Relaxed structures: BiTeBr on Bi2Se3

In the stack, the two sheets are strained by up to about 3% to share a cell.

The stack (Bi21Br7Se21Te7), relaxed in r2SCAN+rVV10:
56
Lattice="11.1289 0 0 -5.5644 9.6379 0 0 0 27.9775" pbc="T T F"
Se 11.128 0 7.058
Se 7.154 1.376 7.057
Se 3.179 2.753 7.057
Se -0.798 4.13 7.056
Se 6.361 5.507 7.057
Se 2.387 6.882 7.057
Se -1.589 8.265 7.057
Bi 4.769 0.916 8.577
Bi 0.796 2.296 8.581
Bi 7.95 3.673 8.577
Bi 3.972 5.049 8.579
Bi 0 6.424 8.582
Bi -3.975 7.802 8.581
Bi 3.181 9.179 8.58
Se 2.385 0.46 10.504
Se 9.536 1.838 10.505
Se 5.564 3.211 10.507
Se 1.587 4.586 10.494
Se -2.385 5.972 10.5
Se 4.771 7.339 10.503
Se 0.802 8.721 10.501
Bi 11.125 0.003 12.415
Bi 7.151 1.38 12.438
Bi 3.182 2.756 12.435
Bi -0.799 4.135 12.437
Bi 6.359 5.499 12.429
Bi 2.381 6.878 12.434
Bi -1.579 8.262 12.427
Se 0.777 2.299 13.943
Se -3.962 7.809 13.921
Se 3.174 9.16 13.942
Se 4.764 0.929 13.961
Se 7.954 3.668 13.967
Se 3.983 5.044 13.96
Se 0.002 6.427 13.97
Br 5.868 3.381 17.333
Br -1.278 4.755 17.336
Br 2.684 6.15 17.342
Br -0.482 8.875 17.344
Br 9.061 0.657 17.366
Br 1.927 1.998 17.366
Br 6.65 7.502 17.393
Bi 0.308 0.173 19.239
Bi 4.288 1.549 19.22
Bi 8.258 2.925 19.219
Bi 1.106 4.303 19.222
Bi 5.078 5.673 19.227
Bi -2.071 7.052 19.228
Bi 1.896 8.43 19.224
Te 6.674 1.089 21.015
Te -0.488 2.473 21.015
Te 3.485 3.834 21.015
Te 7.461 5.221 21.015
Te 0.313 6.594 21.015
Te 4.282 7.969 21.014
Te -2.864 9.348 21.013
